Relaxed structures: I-42m Cu2CdSnTe4(001) on Fd-3m Ge(100)

2 cells of Cu2CdSnTe4(001) on 5 of Ge(100), with [1-10] along [01-3]; the film is strained by +1.8% and +1.8% in the plane and −2.4% along its normal. The learned potential PET-MAD placed the film on the substrate, for up to three pairs of terminations. DFT then relaxed up to 6 Å on each side of the interface, with the rest of the substrate held and the rest of the film rigid, and the same atoms of each slab alone.

The interface (8 Cd, 16 Cu, 80 Ge, 10 H, 8 Sn and 32 Te atoms), relaxed in r2SCAN+rVV10:
154
Lattice="4.0008 8.0016 0 -8.0016 4.0008 0 0 0 60.48" pbc="T T F"
H -2.807 2.016 7.236
H -1.188 2.007 7.241
H -6.807 6.016 7.236
H -5.189 6.008 7.241
H -2.807 6.016 7.236
H -1.188 6.008 7.241
H 1.194 6.016 7.236
H 2.812 6.008 7.241
H -2.807 10.017 7.236
H -1.188 10.009 7.241
Ge -3.996 2.009 8.18
Ge 0.005 2.009 8.18
Ge -3.996 6.01 8.18
Ge 0.005 6.01 8.18
Ge -3.996 10.011 8.18
Ge 0.003 0.008 9.557
Ge -3.997 4.009 9.557
Ge 0.003 4.009 9.557
Ge -3.997 8.01 9.557
Ge 0.003 8.01 9.557
Ge -5.998 4.005 10.967
Ge -1.997 4.005 10.967
Ge 2.004 4.005 10.967
Ge -1.997 8.006 10.967
Ge 2.004 8.006 10.967
Ge -1.999 2.005 12.387
Ge -6 6.005 12.387
Ge -1.999 6.005 12.387
Ge 2.001 6.005 12.387
Ge -2 10.006 12.387
Ge -4.001 2 13.804
Ge 0 2 13.804
Ge -4.001 6.001 13.804
Ge 0 6.001 13.804
Ge -4.001 10.002 13.804
Ge 0 0 15.219
Ge -4.001 4.001 15.219
Ge 0 4.001 15.219
Ge -4.001 8.002 15.219
Ge 0 8.002 15.219
Ge -6.001 4.001 16.633
Ge -2 4.001 16.633
Ge 2 4.001 16.633
Ge -2 8.002 16.633
Ge 2 8.002 16.633
Ge -2 2 18.048
Ge -6.001 6.001 18.048
Ge -2 6.001 18.048
Ge 2 6.001 18.048
Ge -2 10.002 18.048
Ge -4.001 2 19.462
Ge 0 2 19.462
Ge -4.001 6.001 19.462
Ge 0 6.001 19.462
Ge -4.001 10.002 19.462
Ge 0 0 20.877
Ge -4.001 4.001 20.877
Ge 0 4.001 20.877
Ge -4.001 8.002 20.877
Ge 0 8.002 20.877
Ge -6.001 4.001 22.291
Ge -2 4.001 22.291
Ge 2 4.001 22.291
Ge -2 8.002 22.291
Ge 2 8.002 22.291
Ge -2 2 23.706
Ge -6.001 6.001 23.706
Ge -2 6.001 23.706
Ge 2 6.001 23.706
Ge -2 10.002 23.706
Ge -0.01 1.958 25.077
Ge -3.999 2.069 25.129
Ge -0.024 6.088 25.127
Ge -3.985 9.924 25.099
Ge -3.987 5.967 25.168
Ge -0.066 4.003 26.383
Ge -3.981 11.924 26.449
Ge -3.952 7.958 26.589
Ge -0.031 8.132 26.578
Ge -3.971 3.996 26.677
Ge 1.91 4.055 27.758
Ge 2.046 7.983 27.889
Ge -6.066 3.953 27.99
Ge -1.884 3.983 28.067
Ge -1.996 8.109 28.139
Ge -6.626 6.073 29.067
Ge -1.13 1.897 29.238
Ge -1.081 6.046 29.184
Ge 1.497 5.97 29.216
Ge -2.716 10.098 29.499
Cu 3.258 6.643 30.781
Te -5.425 6.617 31.295
Cu 1.448 4.908 31.395
Te -1.55 1.01 31.669
Te -1.079 5.644 31.815
Te -1.53 10.583 31.822
Sn -3.206 3.982 33.16
Cd 0.688 1.938 33.283
Sn 2.782 5.929 33.307
Cd -1.107 8.161 33.278
Te -5.122 5.117 35.039
Te -1.189 3.173 35.075
Te 0.906 7.164 35.061
Te -3.178 9.128 35.086
Cu -2.152 1.145 36.361
Cu -6.154 3.146 36.356
Cu -0.152 5.146 36.356
Cu -4.153 7.147 36.361
Te -0.135 0.175 37.65
Te -4.166 2.132 37.65
Te 1.835 4.132 37.65
Te -2.135 6.176 37.65
Sn 0.854 2.152 39.37
Cd -3.147 4.151 39.371
Cd 2.854 6.152 39.371
Sn -1.146 8.154 39.37
Te -1.126 3.132 41.092
Te -5.173 5.158 41.091
Te 0.828 7.158 41.091
Te -3.127 9.133 41.092
Cu -2.153 1.145 42.38
Cu -6.153 3.146 42.385
Cu -0.152 5.146 42.385
Cu -4.153 7.147 42.38
Te -0.165 0.131 43.675
Te -4.135 2.175 43.675
Te 1.866 4.176 43.675
Te -2.165 6.133 43.675
Cd 0.854 2.151 45.396
Sn -3.147 4.153 45.395
Sn 2.855 6.153 45.395
Cd -1.146 8.152 45.396
Te -1.173 3.157 47.115
Te -5.127 5.132 47.116
Te 0.874 7.133 47.116
Te -3.173 9.159 47.115
Cu -2.152 1.145 48.41
Cu -6.154 3.146 48.405
Cu -0.152 5.146 48.405
Cu -4.153 7.147 48.41
Te -0.15 0.166 49.69
Te -4.157 2.129 49.69
Te 1.844 4.129 49.69
Te -2.151 6.167 49.69
Sn 0.854 2.146 51.399
Sn -1.146 8.147 51.399
Cd -3.15 4.145 51.46
Cd 2.851 6.145 51.46
Cu -2.146 1.137 53.138
Te -1.007 3.279 53.142
Te -5.294 5.001 53.145
Te 0.707 7.002 53.145
Cu -4.146 7.138 53.138
Te -3.008 9.28 53.142

The strained slab of I-42m Cu2CdSnTe4(001) alone (8 Cd, 16 Cu, 8 Sn and 32 Te atoms), relaxed in r2SCAN+rVV10:
64
Lattice="4.0008 8.0016 0 -8.0016 4.0008 0 0 0 34.56" pbc="T T F"
Te -0.433 0.264 6.502
Te -4.052 2.207 6.501
Cu -6.244 3.234 6.515
Te 1.949 4.207 6.5
Cu -0.243 5.234 6.515
Te -2.433 6.265 6.502
Cd 0.756 2.238 8.205
Cd -1.245 8.239 8.206
Sn -3.245 4.237 8.258
Sn 2.756 6.237 8.258
Te -1.255 3.244 9.971
Te -5.239 5.225 9.971
Te 0.763 7.225 9.971
Te -3.256 9.246 9.97
Cu -2.247 1.232 11.26
Cu -6.248 3.233 11.256
Cu -0.247 5.233 11.256
Cu -4.247 7.234 11.26
Te -0.229 0.262 12.55
Te -4.26 2.219 12.55
Te 1.741 4.219 12.55
Te -2.229 6.263 12.55
Sn 0.76 2.239 14.27
Cd -3.241 4.238 14.271
Cd 2.76 6.239 14.271
Sn -1.24 8.241 14.27
Te -1.221 3.219 15.991
Te -5.268 5.245 15.99
Te 0.733 7.245 15.99
Te -3.221 9.22 15.991
Cu -2.247 1.232 17.28
Cu -6.247 3.233 17.285
Cu -0.246 5.233 17.285
Cu -4.248 7.234 17.28
Te -0.259 0.218 18.574
Te -4.23 2.262 18.574
Te 1.772 4.262 18.574
Te -2.26 6.22 18.574
Cd 0.76 2.238 20.295
Sn -3.241 4.24 20.294
Sn 2.76 6.24 20.294
Cd -1.241 8.239 20.295
Te -1.267 3.244 22.015
Te -5.221 5.22 22.016
Te 0.78 7.22 22.016
Te -3.267 9.245 22.015
Cu -2.247 1.232 23.309
Cu -6.248 3.233 23.304
Cu -0.247 5.233 23.304
Cu -4.247 7.234 23.309
Te -0.244 0.253 24.59
Te -4.251 2.216 24.589
Te 1.75 4.216 24.589
Te -2.245 6.254 24.59
Sn 0.76 2.233 26.299
Sn -1.241 8.234 26.299
Cd -3.244 4.232 26.359
Cd 2.757 6.232 26.359
Cu -2.24 1.224 28.038
Te -1.101 3.366 28.042
Te -5.388 5.088 28.044
Te 0.613 7.089 28.044
Cu -4.241 7.225 28.038
Te -3.102 9.367 28.042
